Relaxed structures from a DFT study of a regular O atom near the interface of amorphous Al2O3 on amorphous InGa3Zn2O8

They can include metastable forms and reference structures, such as a clean host or a free molecule. Learned potentials proposed many of the starting structures, and made any amorphous part.

A reaction's end (Al52Ga30HIn10O158Zn20, charge +1), relaxed in r2SCAN:
271
Lattice="11 0 0 0 11 0 0 0 25.3497" pbc="T T T"
Ga 5.079 5.304 0.017
Ga 8.268 3.995 0.284
O 7.833 9.308 0.257
O 0.277 9.871 0.288
In 2.336 3.803 0.456
Zn 3.58 0.601 0.716
O 5.493 7.095 0.705
Zn 7.551 0.281 0.761
Ga 9.564 9.072 0.939
O 5.812 3.153 1.132
Ga 3.413 7.399 1.119
O 3.606 5.383 1.241
O 8.893 5.512 1.198
O 1.491 7.704 1.228
In 10.943 6.179 1.259
O 8.853 2.85 1.622
O 2.969 2.256 1.679
Zn 10.78 2.807 1.743
O 3.277 9.979 1.722
O 0.295 0.946 1.78
Zn 1.39 9.703 1.929
O 8.934 10.533 2.136
O 6.218 0.326 2.208
O 0.728 4.41 2.285
O 9.828 7.802 2.337
Ga 6.007 2.104 2.563
Zn 8.262 6.441 2.792
O 3.903 7.735 2.89
Zn 4.207 4.604 3.015
O 7.172 7.983 3.114
Ga 10.216 0.344 3.2
Zn 8.636 3.708 3.301
O 5.94 5.484 3.252
Ga 2.801 1.983 3.48
Ga 3.808 9.778 3.479
In 7.232 10.004 3.509
Ga 5.572 7.327 3.62
O 0.338 9.825 3.614
O 4.59 2.662 3.758
O 7.202 2.489 3.932
O 0.869 6.704 3.87
Ga 10.653 8.07 3.982
O 2.869 0.301 4.101
Ga 1.155 4.789 4.052
H 6.18 5.048 4.115
O 9.944 1.897 4.23
O 8.715 5.271 4.322
O 5.374 9.613 4.418
O 3.006 5.143 4.474
Zn 2.707 7.082 4.464
O 1.659 2.874 4.565
O 8.672 10.703 4.888
O 2.864 8.898 5.08
Zn 1.563 10.377 5.129
Ga 8.266 1.544 5.191
Ga 5.532 2.588 5.413
O 5.009 7.207 5.371
O 6.075 4.323 5.642
O 9.958 8.002 5.644
O 0.464 4.679 5.802
Zn 10.718 2.84 5.856
O 6.579 1.137 5.978
Ga 4.475 8.834 6.108
In 7.929 4.998 6.299
In 2.423 3.841 6.447
Zn 4.868 5.668 6.448
O 8.76 2.849 6.5
O 4.108 2.506 6.636
Zn 10.785 6.356 6.58
In 9.133 9.622 6.706
O 0.49 10.337 6.662
O 4.478 10.47 7.023
O 7.091 9.229 7.213
Ga 6.265 10.861 7.3
O 0.985 2.431 7.422
O 1.367 7.14 7.385
O 3.492 5.13 7.643
O 9.278 5.768 7.566
O 6.343 6.012 7.727
Zn 1.547 0.566 7.782
Ga 0.852 8.801 7.756
O 4.178 8.113 7.934
O 8.941 0.296 8.073
Ga 4.492 2.007 8.358
In 8.103 2.223 8.499
O 10.129 8.881 8.49
O 6.168 1.224 8.619
Zn 2.88 6.701 8.658
In 6.195 7.877 8.795
O 1.998 9.719 8.815
Ga 3.872 9.866 8.784
O 3.215 0.854 8.927
Ga 5.648 4.871 9.09
Ga 0.444 2.758 9.197
O 7.267 4.008 9.21
Zn 8.907 5.124 9.329
O 9.731 3.236 9.521
O 4.574 3.374 9.596
O 5.532 9.765 9.658
O 0.287 0.924 9.755
O 1.677 3.991 9.798
Ga 9.651 10.947 9.78
Ga 9.529 7.942 9.94
O 4.911 6.314 9.996
O 7.802 7.383 10.006
Zn 1.95 0.149 10.392
O 10.101 6.278 10.438
Zn 6.356 0.295 10.527
O 8.255 1.029 10.542
O 2.111 6.995 10.559
Ga 3.161 3.389 10.775
O 9.855 9.51 11
In 0.825 5.436 11.166
O 3.051 9.833 11.234
O 2.524 1.819 11.528
In 9.199 2.605 11.649
Zn 7.923 6.335 11.743
Ga 4.51 6.383 11.789
Ga 2.242 8.33 11.857
O 5.369 1.072 12.018
O 0.056 3.552 11.988
O 3.572 4.704 12.026
O 8.284 4.479 12.137
O 6.151 6.9 12.434
Zn 3.741 0.192 12.472
O 10.348 1.109 12.821
Ga 1.127 1.605 12.782
Ga 9.915 9.136 12.845
O 3.535 7.504 12.944
O 8.572 7.857 12.973
O 0.702 8.369 12.993
O 0.688 5.675 13.284
O 2.031 0.091 13.445
Ga 6.228 1.895 13.378
Ga 6.808 8.267 13.526
O 8.073 2.134 13.608
O 6.03 3.708 13.635
Al 0.133 4.082 13.71
O 6.616 10.06 13.747
Zn 4.138 4.137 13.752
Al 7.877 4.102 13.814
O 1.357 2.864 14.066
Al 0.766 7.094 14.272
O 9.763 10.053 14.43
Ga 9.497 0.967 14.573
O 9.603 4.036 14.583
O 7.562 5.615 14.779
Al 3.797 7.515 14.783
O 4.257 5.721 14.988
O 5.566 1.384 15.087
O 5.815 7.634 15.066
O 3.424 9.315 15.058
Al 2.067 10.498 15.082
O 2.155 6.816 15.267
O 10.401 7.314 15.334
Al 6.534 10.87 15.281
O 3.354 3.447 15.497
Al 5.933 5.803 15.586
Al 8.837 6.521 15.707
Al 1.531 2.521 15.832
O 8.122 0.39 15.897
O 10.613 1.907 15.893
Al 2.607 5.145 15.875
Al 10.01 9.031 15.943
O 2.375 0.961 16.013
O 0.758 9.685 16
Al 4.862 2.713 16.143
O 0.91 4.295 16.075
O 8.321 8.24 16.054
Al 9.939 3.59 16.371
O 5.9 4.138 16.445
O 5.806 9.838 16.486
Al 6.645 8.236 16.694
Al 4.141 9.386 16.689
O 8.213 2.889 16.927
O 9.103 5.205 16.911
O 4.164 7.68 17.015
O 6.783 6.389 17.14
Al 7.426 4.436 17.311
Al 8.093 1.231 17.458
O 4.436 1.964 17.643
O 2.74 5.316 17.624
Al 1.265 9.652 17.721
O 3.026 10.219 17.651
O 1.671 2.537 17.782
Al 2.811 1.042 17.901
O 10.283 9.143 18.048
Al 2.986 7 18.132
O 10.442 3.478 18.205
O 1.521 7.986 18.174
O 6.661 0.642 18.326
Al 1.292 4.342 18.255
O 6.946 8.567 18.422
O 9.467 0.813 18.494
Al 0.046 1.798 18.53
O 1.02 0.197 18.577
O 0.258 5.769 18.578
Al 9.592 5.086 18.896
Al 7.362 6.864 18.878
Al 10.869 7.484 18.864
O 7.64 4.787 19.036
O 9.111 6.899 19.034
Al 5.256 1.587 19.194
Al 6.498 10.09 19.335
Al 9.546 10.233 19.344
O 3.528 0.967 19.66
O 4.889 9.353 19.745
O 3.53 6.822 19.786
O 6.063 6.44 20.027
O 6.063 2.942 20.126
O 1.943 4.2 20.063
O 0.574 1.86 20.244
O 8.041 10.009 20.244
Al 6.326 4.713 20.445
Al 1.098 0.126 20.468
O 5.826 0.498 20.625
O 9.909 4.774 20.625
O 0.284 7.629 20.598
O 2.264 9.742 20.61
Al 5.005 7.794 20.652
Al 3.92 10.528 20.673
Al 2.986 5.469 20.772
O 10.542 10.312 20.766
Al 1.307 3.03 21.268
O 4.448 4.661 21.408
Al 0.03 6.019 21.39
Al 6.64 1.864 21.49
Al 1.849 8.153 21.518
O 6.356 8.392 21.747
O 7.381 4.856 21.929
O 1.784 6.192 21.859
O 3.69 8.059 21.942
Al 7.675 9.48 21.906
O 8.337 2.286 22.013
Al 9.129 4.118 22.136
O 1.12 0.371 22.272
O 2.716 2.519 22.355
O 0.155 3.667 22.419
O 4.004 10.922 22.491
Al 10.733 10.151 22.582
Al 4.194 3.457 22.672
O 9.901 6.082 22.735
O 9.195 9.033 22.725
O 5.658 2.474 22.861
O 7.16 10.997 22.874
O 0.927 8.796 23.044
Al 2.566 0.829 23.062
Al 6.79 5.746 23.314
Al 8.497 1.224 23.456
Al 4.298 7.853 23.54
O 5.118 6.266 23.617
Al 9.336 7.47 23.574
Al 5.444 10.753 23.555
O 10.038 0.426 23.879
O 9.23 3.878 24.031
Al 10.987 3.933 24.114
O 7.663 7.079 24.073
O 5.427 9.095 24.207
O 4.115 3.749 24.461
O 2.137 0.578 24.724
O 6.689 4.505 24.659
O 2.955 7.903 24.677
Al 5.841 2.533 24.762
Al 1.127 8.348 24.796
O 5.09 0.871 24.875
O 7.575 1.786 24.852
O 0.924 5.149 24.97
O 10.343 7.681 25.014
O 0.494 2.582 25.145
Al 6.627 8.13 25.127
Al 0.415 0.723 25.25

A reaction's end (Al52Ga30HIn10O158Zn20, charge +1), relaxed in HSE06:
271
Lattice="11 0 0 0 11 0 0 0 25.3497" pbc="T T T"
Ga 8.293 3.981 0.216
O 7.872 9.343 0.217
O 0.238 9.909 0.247
In 2.346 3.905 0.517
Zn 7.557 0.297 0.747
Zn 3.573 0.672 0.681
O 5.862 6.947 0.697
Ga 9.566 9.085 0.945
O 3.595 5.531 1.048
O 5.851 3.163 1.083
O 8.837 5.51 1.159
In 10.845 6.187 1.242
Ga 3.181 7.359 1.162
O 1.367 7.748 1.229
O 8.915 2.867 1.561
H 5.995 6.561 1.636
O 0.306 0.967 1.734
O 2.957 2.304 1.66
Zn 10.838 2.847 1.661
O 3.214 10.111 1.743
Zn 1.341 9.892 1.894
O 8.937 10.576 2.123
O 6.227 0.376 2.196
O 0.741 4.458 2.28
O 9.8 7.801 2.322
Ga 6.023 2.153 2.548
Zn 8.099 6.386 2.81
O 3.904 7.839 2.806
O 6.013 5.852 2.929
Ga 10.209 0.409 3.166
O 7.244 8.11 3.182
Zn 8.671 3.683 3.262
Ga 2.832 2.048 3.459
Ga 3.764 9.854 3.468
In 7.233 10.1 3.509
O 0.301 9.873 3.598
Ga 5.591 7.533 3.67
O 4.633 2.642 3.789
Zn 4.786 4.707 3.754
O 7.234 2.49 3.907
O 0.888 6.736 3.876
Ga 10.643 8.089 3.944
Ga 1.225 4.824 4.04
O 2.857 0.376 4.136
O 9.946 1.921 4.241
O 8.716 5.242 4.301
Zn 2.732 7.132 4.387
O 5.346 9.599 4.368
O 1.711 2.951 4.547
O 3.066 5.206 4.545
O 8.638 10.745 4.916
O 2.844 8.94 5.056
Zn 1.524 10.404 5.108
Ga 8.248 1.57 5.198
O 4.972 7.24 5.379
Ga 5.46 2.519 5.491
O 5.904 4.313 5.583
O 9.973 8.057 5.624
O 0.469 4.71 5.776
Zn 10.652 2.926 5.872
O 6.555 1.126 5.993
Ga 4.415 8.854 6.115
In 7.806 4.993 6.181
O 8.689 2.877 6.5
In 2.377 3.854 6.472
Zn 4.78 5.728 6.505
Zn 10.717 6.367 6.544
O 4.044 2.493 6.692
In 9.092 9.628 6.691
O 0.493 10.358 6.677
O 4.474 10.468 7.033
O 7.073 9.22 7.237
Ga 6.259 10.853 7.34
O 0.937 2.466 7.429
O 9.164 5.748 7.452
O 1.248 7.15 7.461
O 3.413 5.136 7.678
O 6.284 5.974 7.732
Zn 1.504 0.593 7.803
Ga 0.797 8.832 7.776
O 4.138 8.105 7.933
O 8.878 0.312 8.056
Ga 4.453 1.996 8.405
In 8.073 2.236 8.512
O 10.069 8.953 8.519
O 6.138 1.229 8.634
Zn 2.786 6.711 8.671
In 6.153 7.858 8.797
O 1.975 9.693 8.847
Ga 3.84 9.858 8.781
O 3.18 0.83 8.939
Ga 5.616 4.858 9.127
Ga 0.406 2.759 9.212
O 7.228 3.998 9.244
Zn 8.864 5.139 9.233
O 9.696 3.242 9.517
O 4.522 3.371 9.621
O 5.503 9.761 9.645
O 0.26 0.909 9.722
Ga 9.625 10.926 9.746
O 1.634 3.976 9.842
Ga 9.478 7.954 9.946
O 4.911 6.312 10.025
O 7.763 7.362 9.993
Zn 1.923 0.135 10.407
O 10.069 6.279 10.366
Zn 6.336 0.287 10.543
O 8.248 1.02 10.54
O 2.081 6.961 10.602
Ga 3.116 3.386 10.814
O 9.81 9.505 11.014
In 0.747 5.435 11.162
O 3.003 9.816 11.279
O 2.486 1.804 11.554
In 9.169 2.591 11.657
Zn 7.883 6.313 11.751
Ga 4.492 6.367 11.813
Ga 2.223 8.3 11.888
O 0.006 3.549 11.983
O 5.362 1.036 12.058
O 3.59 4.68 12.052
O 8.265 4.459 12.17
Zn 3.725 0.156 12.502
O 6.128 6.886 12.463
O 10.343 1.116 12.847
Ga 1.123 1.581 12.839
Ga 9.892 9.11 12.855
O 3.52 7.483 12.971
O 8.546 7.843 12.972
O 0.674 8.34 13.007
O 0.637 5.655 13.277
Ga 6.225 1.86 13.415
O 2.024 0.082 13.5
O 8.067 2.107 13.62
Ga 6.793 8.242 13.557
O 6.03 3.668 13.678
Al 0.083 4.061 13.692
Zn 4.15 4.124 13.779
Al 7.863 4.077 13.843
O 6.6 10.031 13.79
O 1.323 2.879 14.091
Al 0.741 7.059 14.278
O 9.755 10.031 14.439
Ga 9.484 0.949 14.586
O 9.588 4.024 14.613
O 7.546 5.587 14.812
Al 3.775 7.487 14.817
O 4.251 5.701 15.017
O 5.558 1.357 15.118
O 5.812 7.609 15.098
O 3.408 9.289 15.077
Al 2.052 10.47 15.13
O 2.133 6.769 15.261
O 10.378 7.28 15.337
Al 6.523 10.842 15.32
O 3.345 3.423 15.51
Al 5.922 5.784 15.62
Al 8.821 6.487 15.74
O 8.114 0.368 15.913
O 10.594 1.894 15.898
Al 1.498 2.505 15.857
Al 2.606 5.117 15.896
Al 10.001 8.994 15.938
O 2.341 0.947 16.037
O 0.735 9.647 16.029
O 8.32 8.213 16.078
Al 4.848 2.69 16.167
O 0.914 4.271 16.152
Al 9.917 3.561 16.399
O 5.882 4.117 16.479
O 5.792 9.805 16.519
Al 6.646 8.21 16.718
Al 4.125 9.354 16.707
O 8.196 2.865 16.941
O 9.087 5.176 16.94
O 4.128 7.648 17.008
O 6.778 6.368 17.164
Al 7.416 4.411 17.331
Al 8.092 1.209 17.472
O 2.741 5.304 17.638
O 2.987 10.183 17.643
O 4.41 1.925 17.654
O 1.653 2.507 17.812
Al 1.226 9.605 17.756
Al 2.782 1.006 17.909
O 10.288 9.099 18.096
O 10.416 3.441 18.224
Al 1.281 4.327 18.227
Al 2.973 6.98 18.153
O 1.503 7.946 18.225
O 6.655 0.621 18.329
O 6.951 8.536 18.441
O 9.471 0.794 18.5
O 1.008 0.173 18.595
Al 0.043 1.784 18.565
O 0.234 5.719 18.597
Al 9.58 5.042 18.942
Al 7.36 6.833 18.902
Al 10.862 7.422 18.947
O 7.608 4.758 19.056
O 9.101 6.849 19.086
Al 5.235 1.544 19.194
Al 6.498 10.066 19.338
Al 9.561 10.218 19.345
O 3.509 0.914 19.666
O 4.882 9.331 19.721
O 3.55 6.818 19.795
O 1.985 4.215 20.044
O 6.056 6.429 20.046
O 6.024 2.911 20.121
O 8.052 10.015 20.23
O 0.595 1.849 20.274
Al 6.267 4.689 20.436
Al 1.117 0.1 20.47
O 5.819 0.463 20.616
O 2.254 9.692 20.615
O 9.881 4.667 20.665
O 0.301 7.475 20.669
Al 5.011 7.795 20.66
Al 3.909 10.473 20.675
Al 3.024 5.47 20.781
O 10.56 10.288 20.761
Al 1.417 3.015 21.235
O 4.477 4.646 21.419
Al 6.624 1.829 21.468
Al 0.143 5.793 21.498
Al 1.842 8.095 21.536
O 6.361 8.426 21.727
O 7.315 4.871 21.917
O 1.892 6.195 21.917
Al 7.694 9.489 21.886
O 8.306 2.292 21.972
O 3.711 8.073 21.958
Al 8.977 4.14 22.115
O 1.143 0.343 22.266
O 2.794 2.44 22.295
O 0.484 3.928 22.387
O 4.025 10.864 22.493
Al 10.745 10.144 22.569
Al 4.218 3.416 22.661
O 9.214 9.038 22.689
O 5.673 2.439 22.847
O 9.915 6.014 22.756
O 7.174 10.994 22.86
Al 2.596 0.788 23.043
O 0.916 8.779 23.046
Al 6.756 5.779 23.296
Al 8.506 1.25 23.423
Al 9.391 7.465 23.502
Al 5.468 10.717 23.549
Al 4.26 7.874 23.575
O 5.108 6.309 23.679
O 10.048 0.458 23.821
O 9.282 3.787 23.933
Al 0.039 3.99 24.05
O 7.703 7.101 23.953
O 5.45 9.06 24.24
O 4.127 3.702 24.44
O 6.717 4.494 24.588
O 2.136 0.574 24.694
Al 5.86 2.501 24.732
O 2.939 7.982 24.733
O 7.593 1.792 24.825
Al 1.081 8.386 24.804
O 5.117 0.843 24.859
O 0.886 5.184 25.01
O 10.315 7.702 24.987
Al 6.746 8.136 25.044
O 0.527 2.615 25.076
Al 0.414 0.763 25.181
Ga 5.072 5.21 25.325

A reaction's end (Al52Ga30HIn10O158Zn20, charge +1), relaxed in HSE06:
271
Lattice="11 0 0 0 11 0 0 0 25.3497" pbc="T T T"
Ga 5.103 5.302 0
Ga 8.315 4.036 0.216
O 7.838 9.308 0.256
O 0.282 9.89 0.271
In 2.36 3.818 0.4
Zn 7.54 0.272 0.746
Zn 3.576 0.633 0.711
O 5.513 7.091 0.674
Ga 9.572 9.083 0.923
O 5.804 3.153 1.103
O 8.905 5.555 1.127
Ga 3.427 7.389 1.096
O 3.619 5.389 1.201
O 1.502 7.717 1.214
In 10.946 6.207 1.256
O 8.882 2.904 1.557
Zn 10.809 2.862 1.638
O 0.279 0.997 1.707
O 2.949 2.3 1.674
O 3.273 10.033 1.746
Zn 1.399 9.7 1.905
O 8.939 10.541 2.128
O 6.236 0.347 2.212
O 0.686 4.454 2.292
O 9.835 7.822 2.326
Ga 6.013 2.125 2.55
Zn 8.255 6.444 2.752
O 3.917 7.751 2.853
Zn 4.202 4.633 2.997
Ga 10.233 0.392 3.129
O 7.178 7.993 3.113
O 5.927 5.516 3.245
Zn 8.659 3.682 3.274
Ga 2.803 2.014 3.478
Ga 3.811 9.823 3.487
In 7.239 10.008 3.494
Ga 5.571 7.364 3.624
O 0.331 9.869 3.586
O 4.597 2.68 3.742
O 7.213 2.497 3.908
O 0.854 6.746 3.884
Ga 1.137 4.822 4.043
Ga 10.643 8.114 3.973
O 2.876 0.341 4.117
H 6.173 5.078 4.096
O 9.927 1.886 4.215
O 8.701 5.264 4.276
O 2.983 5.161 4.428
Zn 2.711 7.104 4.407
O 5.381 9.597 4.395
O 1.655 2.897 4.56
O 8.609 10.704 4.918
O 2.869 8.918 5.047
Zn 1.555 10.383 5.112
Ga 8.245 1.542 5.18
Ga 5.508 2.613 5.41
O 4.986 7.209 5.363
O 6.073 4.339 5.634
O 9.95 8.052 5.634
Zn 10.705 2.851 5.848
O 0.443 4.695 5.781
O 6.549 1.169 5.97
Ga 4.457 8.829 6.101
In 7.933 4.978 6.244
In 2.395 3.851 6.428
O 8.746 2.844 6.487
Zn 4.868 5.678 6.47
O 4.096 2.539 6.638
Zn 10.77 6.384 6.562
In 9.099 9.633 6.714
O 0.514 10.358 6.67
O 4.468 10.467 7.003
O 7.073 9.252 7.239
Ga 6.246 10.882 7.279
O 0.974 2.462 7.426
O 1.308 7.177 7.425
O 9.245 5.766 7.514
O 3.425 5.161 7.593
Zn 1.532 0.594 7.797
O 6.321 6.007 7.756
Ga 0.827 8.843 7.782
O 4.166 8.117 7.925
O 8.936 0.313 8.073
Ga 4.483 2.029 8.354
In 8.1 2.227 8.501
O 10.1 8.921 8.506
O 6.156 1.234 8.609
Zn 2.84 6.711 8.646
In 6.171 7.882 8.806
O 2.002 9.721 8.842
Ga 3.865 9.874 8.757
O 3.215 0.863 8.914
Ga 5.67 4.88 9.133
Ga 0.439 2.765 9.206
O 7.27 3.999 9.232
Zn 8.91 5.127 9.284
O 9.725 3.236 9.515
O 4.548 3.399 9.583
O 0.293 0.924 9.737
O 5.501 9.769 9.659
O 1.662 3.99 9.832
Ga 9.653 10.954 9.775
Ga 9.499 7.959 9.946
O 4.916 6.317 10.022
O 7.781 7.387 10.007
Zn 1.97 0.162 10.4
O 10.087 6.29 10.406
Zn 6.338 0.304 10.526
O 8.258 1.036 10.541
O 2.101 6.977 10.587
Ga 3.153 3.395 10.793
O 9.836 9.515 11.01
In 0.785 5.444 11.165
O 3.015 9.831 11.289
O 2.514 1.823 11.55
In 9.188 2.603 11.656
Zn 7.904 6.333 11.758
Ga 4.504 6.378 11.81
Ga 2.236 8.311 11.882
O 0.027 3.561 11.98
O 3.608 4.686 12.043
O 5.376 1.051 12.053
O 8.277 4.469 12.163
Zn 3.745 0.163 12.512
O 6.14 6.899 12.459
O 10.358 1.129 12.84
Ga 1.141 1.598 12.828
Ga 9.908 9.12 12.851
O 3.528 7.489 12.971
O 8.556 7.861 12.976
O 0.688 8.349 13.006
O 0.66 5.663 13.28
Ga 6.238 1.869 13.412
O 2.037 0.102 13.502
O 8.081 2.117 13.619
Ga 6.8 8.257 13.553
O 6.044 3.679 13.673
Al 0.098 4.072 13.691
Zn 4.162 4.132 13.774
Al 7.876 4.088 13.838
O 6.605 10.046 13.789
O 1.334 2.887 14.091
Al 0.753 7.069 14.277
O 9.767 10.045 14.432
Ga 9.495 0.961 14.581
O 9.6 4.033 14.608
O 7.559 5.598 14.805
Al 3.784 7.496 14.818
O 4.261 5.709 15.014
O 5.569 1.369 15.116
O 5.822 7.62 15.094
O 3.411 9.3 15.077
Al 2.056 10.483 15.129
O 2.142 6.778 15.266
O 10.387 7.293 15.333
Al 6.531 10.854 15.32
O 3.356 3.432 15.508
Al 5.934 5.793 15.613
Al 8.829 6.5 15.74
O 8.126 0.374 15.913
O 10.603 1.902 15.896
Al 1.505 2.511 15.857
Al 2.615 5.123 15.892
Al 10.008 9.007 15.93
O 2.351 0.955 16.042
O 0.738 9.662 16.033
O 8.329 8.227 16.077
Al 4.858 2.7 16.167
O 0.919 4.276 16.152
Al 9.929 3.571 16.397
O 5.894 4.127 16.474
O 5.796 9.816 16.517
Al 6.652 8.222 16.713
Al 4.13 9.366 16.706
O 8.208 2.871 16.938
O 9.097 5.184 16.935
O 4.135 7.658 17.002
O 6.792 6.378 17.156
Al 7.427 4.417 17.326
Al 8.103 1.216 17.473
O 2.746 5.31 17.634
O 2.992 10.192 17.649
O 4.422 1.935 17.656
O 1.659 2.513 17.814
Al 1.229 9.618 17.762
Al 2.793 1.017 17.913
Al 2.975 6.988 18.142
O 10.296 9.111 18.11
O 10.424 3.45 18.228
Al 1.286 4.334 18.226
O 1.508 7.955 18.222
O 6.667 0.626 18.331
O 6.955 8.544 18.439
O 9.475 0.802 18.511
O 1.011 0.182 18.607
Al 0.049 1.792 18.572
O 0.241 5.728 18.602
Al 9.585 5.052 18.941
Al 7.367 6.841 18.895
Al 10.867 7.434 18.945
O 7.618 4.761 19.051
O 9.106 6.858 19.078
Al 5.248 1.551 19.197
Al 6.507 10.075 19.34
Al 9.563 10.224 19.358
O 3.522 0.926 19.666
O 4.891 9.341 19.723
O 3.556 6.823 19.782
O 1.989 4.217 20.038
O 6.059 6.427 20.029
O 6.044 2.912 20.127
O 8.054 10.009 20.242
O 0.595 1.859 20.285
Al 6.272 4.693 20.432
Al 1.108 0.111 20.485
O 5.83 0.469 20.62
Al 5.019 7.794 20.642
O 2.249 9.708 20.616
O 9.873 4.694 20.671
O 0.296 7.496 20.671
Al 3.906 10.479 20.671
Al 3.024 5.477 20.766
O 10.552 10.298 20.782
Al 1.417 3.033 21.237
O 4.477 4.642 21.389
Al 6.633 1.83 21.478
Al 0.128 5.823 21.505
Al 1.847 8.106 21.531
O 6.377 8.39 21.725
O 7.319 4.87 21.923
O 1.89 6.204 21.903
O 3.717 8.089 21.929
Al 7.69 9.479 21.898
O 8.318 2.293 21.988
Al 8.977 4.13 22.111
O 1.136 0.353 22.285
O 2.789 2.466 22.314
O 0.469 3.943 22.38
O 4.02 10.895 22.482
Al 10.745 10.136 22.587
Al 4.228 3.44 22.655
O 9.205 9.032 22.723
O 9.908 6.035 22.78
O 7.174 0.004 22.854
O 5.68 2.456 22.859
Al 2.594 0.806 23.049
O 0.933 8.785 23.049
Al 6.766 5.791 23.294
Al 8.507 1.243 23.439
Al 4.301 7.871 23.53
Al 5.46 10.754 23.538
O 5.103 6.276 23.606
Al 9.36 7.465 23.556
O 10.045 0.441 23.854
O 9.28 3.799 23.938
Al 0.034 4.014 24.041
O 7.671 7.1 24.039
O 5.447 9.1 24.189
O 4.133 3.753 24.433
O 6.722 4.53 24.631
O 2.153 0.591 24.709
O 2.97 7.932 24.678
O 7.58 1.778 24.836
Al 5.857 2.514 24.751
Al 1.134 8.361 24.793
O 5.098 0.861 24.863
O 0.93 5.18 24.998
O 10.349 7.703 25.005
O 0.537 2.623 25.05
Al 6.64 8.134 25.107
Al 0.426 0.748 25.2
